Relaxed point defects in HfReSi (P-62m)

Each is one defect in a periodic cell, named by the atoms that it adds and removes. Nearby atoms may have rearranged, and its site needn't be the most stable one. Unless it was free, the lattice is the bulk crystal's, which may come from another functional.

One interstitial O atom (Hf6ORe6Si6), relaxed in r2SCAN with the lattice free:
19
Lattice="0 0 6.7913 3.4958 6.0549 0 -6.9916 0 0" pbc="T T T"
Re -5.226 0.048 0.002
Re -0.94 1.548 0.002
Si -3.516 2.036 0.01
Re -4.382 4.511 0.002
Si -0.02 4.054 0.056
Hf -2.832 0.009 1.68
Si -0.02 0.017 1.68
Hf 1.379 2.457 1.68
Hf -2.103 3.64 1.68
Si -3.516 2.036 3.35
Si -0.02 4.054 3.303
Re -5.226 0.048 3.358
Re -0.94 1.548 3.358
Re -4.382 4.511 3.358
Si -0.02 0.017 5.076
Hf -2.793 0.097 5.076
Hf -5.556 2.379 5.076
Hf -2.199 3.631 5.076
O -0.02 4.054 5.076
